Relaxed crystal structures

Sr2FeRuO6 (Fm-3m), relaxed in r2SCAN+U:
{"group": "Fm-3m", "cell": {"a": 7.852}, "sites": [["Sr", "8c", 0.25, 0.25, 0.25], ["Fe", "4a", 0, 0, 0], ["Ru", "4b", 0.5, 0.5, 0.5], ["O", "24e", 0.2532, 0, 0]]}

FeGe2AsO8 (Cmmm), relaxed in r2SCAN+U:
{"group": "Cmmm", "cell": {"a": 6.312, "b": 6.243, "c": 5.819}, "sites": [["Fe", "2a", 0, 0, 0], ["As", "2d", 0, 0, 0.5], ["Ge", "4l", 0, 0.5, 0.2496], ["O", "4g", 0.3135, 0, 0], ["O", "4h", 0.3022, 0, 0.5], ["O", "8n", 0, 0.1946, 0.2692]]}

FeGe2AsO8 (Immm), relaxed in r2SCAN+U:
{"group": "Immm", "cell": {"a": 6.319, "b": 6.263, "c": 5.821}, "sites": [["Fe", "2a", 0, 0, 0], ["As", "2c", 0.5, 0.5, 0], ["Ge", "4j", 0.5, 0, 0.2398], ["O", "4e", 0.3081, 0, 0], ["O", "4f", 0.1902, 0.5, 0], ["O", "8l", 0, 0.1936, 0.2697]]}

Mn2FeAsO8 (Cmmm), relaxed in r2SCAN+U:
{"group": "Cmmm", "cell": {"a": 6.282, "b": 6.204, "c": 5.851}, "sites": [["Fe", "2a", 0, 0, 0], ["As", "2d", 0, 0, 0.5], ["Mn", "4l", 0, 0.5, 0.2517], ["O", "4g", 0.3142, 0, 0], ["O", "4h", 0.2976, 0, 0.5], ["O", "8n", 0, 0.1945, 0.2668]]}

Mn2FeAsO8 (Immm), relaxed in r2SCAN+U:
{"group": "Immm", "cell": {"a": 6.267, "b": 6.205, "c": 5.876}, "sites": [["Fe", "2a", 0, 0, 0], ["As", "2c", 0.5, 0.5, 0], ["Mn", "4j", 0.5, 0, 0.2413], ["O", "4e", 0.3102, 0, 0], ["O", "4f", 0.1975, 0.5, 0], ["O", "8l", 0, 0.1944, 0.2678]]}
